Relaxed structures: Ca2Al2Se5

One point defect at a time was put into Ca2Al2Se5: Ca vacancy; Se vacancy (6-fold site); Se interstitial. The perfect cell has 36 atoms. Its lattice was held, and the atoms relaxed.

Ca2Al2Se5 (P-3m1), relaxed in r2SCAN+D3(BJ) (VASP):
{"group": "P-3m1", "cell": {"a": 3.999, "c": 16.656}, "sites": [["Al", "2d", "1/3", "2/3", 0.3424], ["Ca", "2d", "1/3", "2/3", 0.8943], ["Se", "1a", 0, 0, 0], ["Se", "2d", "1/3", "2/3", 0.2058], ["Se", "2d", "1/3", "2/3", 0.5985]]}

A neutral Ca vacancy in Ca2Al2Se5 (P-3m1), 36-atom cell, spin-polarized, relaxed in r2SCAN+D3(BJ) (VASP):
{"group": "P3m1", "cell": {"a": 7.999, "c": 16.656}, "sites": [["Al", "1a", 0, 0, 0.657], ["Al", "1c", "2/3", "1/3", 0.3443], ["Al", "3d", 0.0009, 0.5004, 0.6571], ["Al", "3d", 0.1658, 0.3317, 0.3409], ["Ca", "1c", "2/3", "1/3", 0.8933], ["Ca", "3d", 0.1652, 0.3305, 0.8969], ["Ca", "3d", 0.5002, 0.0004, 0.1069], ["Se", "1a", 0, 0, 0.4029], ["Se", "1a", 0, 0, 0.7938], ["Se", "1b", "1/3", "2/3", 0.0014], ["Se", "1c", "2/3", "1/3", 0.2073], ["Se", "1c", "2/3", "1/3", 0.5987], ["Se", "3d", 0.0013, 0.5006, 0.401], ["Se", "3d", 0.003, 0.5015, 0.794], ["Se", "3d", 0.1529, 0.3058, 0.204], ["Se", "3d", 0.1666, 0.3333, 0.5979], ["Se", "3d", 0.3361, 0.168, 0.9999]]}

A neutral Ca vacancy in Ca2Al2Se5 (P-3m1), 36-atom cell, spin-polarized, relaxed in rev-vdW-DF2 (VASP):
{"group": "P3m1", "cell": {"a": 8.044, "c": 16.678}, "sites": [["Al", "1a", 0, 0, 0.6568], ["Al", "1c", "2/3", "1/3", 0.3449], ["Al", "3d", 0.0009, 0.5005, 0.6573], ["Al", "3d", 0.1657, 0.3314, 0.34], ["Ca", "1c", "2/3", "1/3", 0.8948], ["Ca", "3d", 0.0002, 0.5001, 0.1065], ["Ca", "3d", 0.165, 0.3299, 0.8976], ["Se", "1a", 0, 0, 0.4044], ["Se", "1a", 0, 0, 0.795], ["Se", "1b", "1/3", "2/3", 0.0014], ["Se", "1c", "2/3", "1/3", 0.2064], ["Se", "1c", "2/3", "1/3", 0.5969], ["Se", "3d", 0.0019, 0.501, 0.4025], ["Se", "3d", 0.0029, 0.5014, 0.7956], ["Se", "3d", 0.1501, 0.3003, 0.2019], ["Se", "3d", 0.1667, 0.3334, 0.596], ["Se", "3d", 0.3357, 0.1678, 0.0006]]}

A neutral Se vacancy (6-fold site) in Ca2Al2Se5 (P-3m1), 36-atom cell, spin-polarized, relaxed in r2SCAN+D3(BJ) (VASP):
{"group": "P-3m1", "cell": {"a": 7.999, "c": 16.656}, "sites": [["Al", "2d", "1/3", "2/3", 0.3407], ["Al", "6i", 0.1664, 0.3328, 0.6581], ["Ca", "2d", "1/3", "2/3", 0.8936], ["Ca", "6i", 0.1656, 0.3312, 0.1053], ["Se", "2d", "1/3", "2/3", 0.2033], ["Se", "2d", "1/3", "2/3", 0.5998], ["Se", "3e", 0, 0.5, 0], ["Se", "6i", 0.166, 0.332, 0.7954], ["Se", "6i", 0.1669, 0.3339, 0.4002]]}

A neutral Se vacancy (6-fold site) in Ca2Al2Se5 (P-3m1), 36-atom cell, spin-polarized, relaxed in rev-vdW-DF2 (VASP):
{"group": "P-3m1", "cell": {"a": 8.044, "c": 16.678}, "sites": [["Al", "2d", "1/3", "2/3", 0.342], ["Al", "6i", 0.1664, 0.3328, 0.6576], ["Ca", "2d", "1/3", "2/3", 0.8939], ["Ca", "6i", 0.1666, 0.3332, 0.1059], ["Se", "2d", "1/3", "2/3", 0.203], ["Se", "2d", "1/3", "2/3", 0.5982], ["Se", "3e", 0, 0.5, 0], ["Se", "6i", 0.1659, 0.3318, 0.7965], ["Se", "6i", 0.1668, 0.3335, 0.4021]]}

A neutral Se interstitial in Ca2Al2Se5 (P-3m1), 36-atom cell, relaxed in r2SCAN+D3(BJ) (VASP):
37
Lattice="7.9986 0 0 -3.9993 6.927 0 0 0 16.6557" pbc="T T T"
Ca -0.052 2.247 1.742
Ca 3.985 2.248 1.742
Ca -2.034 5.751 1.694
Ca 1.965 5.762 1.697
Se -0.018 4.596 3.31
Se 3.949 4.597 3.31
Se 1.967 1.126 3.375
Se 5.966 1.081 3.473
Al 1.962 1.323 5.636
Al -0.177 4.637 5.552
Al 4.1 4.638 5.552
Al 5.961 1.167 5.761
Se -0.031 2.492 6.621
Se 3.954 2.493 6.62
Se -2.038 5.89 6.565
Se 0.78 6.21 7.044
Se 3.143 6.209 7.046
Se 1.964 1.041 9.962
Se 5.964 1.057 9.994
Se -0.042 4.497 10.007
Se 3.971 4.497 10.008
Al -0.029 2.199 10.964
Al 3.958 2.199 10.965
Al -2.035 5.664 10.973
Al 1.965 5.66 10.966
Se -0.028 2.246 13.233
Se 3.959 2.246 13.233
Se -2.034 5.717 13.242
Se 1.966 5.713 13.234
Ca 1.965 1.107 14.883
Ca 5.965 1.105 14.869
Ca -0.03 4.557 14.884
Ca 3.962 4.557 14.884
Se 1.966 3.412 16.647
Se 5.965 3.411 16.636
Se -0.032 6.888 16.618
Se 3.962 6.887 16.618

A neutral Se interstitial in Ca2Al2Se5 (P-3m1), 36-atom cell, relaxed in rev-vdW-DF2 (VASP):
37
Lattice="8.0439 0 0 -4.0219 6.9662 0 0 0 16.6782" pbc="T T T"
Ca -0.052 2.258 1.738
Ca 4.005 2.258 1.738
Ca -2.045 5.782 1.688
Ca 1.976 5.795 1.692
Se -0.02 4.621 3.298
Se 3.974 4.621 3.296
Se 1.977 1.127 3.367
Se 5.998 1.088 3.455
Al -0.172 4.667 5.564
Al 4.115 4.667 5.563
Al 1.972 1.331 5.653
Al 5.994 1.184 5.766
Se -2.051 5.931 6.625
Se -0.035 2.513 6.666
Se 3.979 2.513 6.665
Se 0.767 6.263 7.078
Se 3.176 6.261 7.078
Se 1.977 1.041 9.938
Se 5.999 1.059 9.972
Se -0.04 4.516 9.982
Se 3.995 4.516 9.982
Al -0.027 2.206 10.975
Al 3.982 2.207 10.975
Al -2.045 5.69 10.981
Al 1.977 5.687 10.975
Se -0.028 2.258 13.268
Se 3.981 2.258 13.268
Se -2.045 5.748 13.276
Se 1.977 5.745 13.267
Ca 1.977 1.112 14.908
Ca 5.999 1.11 14.893
Ca -0.03 4.581 14.909
Ca 3.984 4.581 14.909
Se -0.032 6.925 16.64
Se 3.985 6.925 16.64
Se 1.977 3.43 16.671
Se 5.999 3.428 16.658
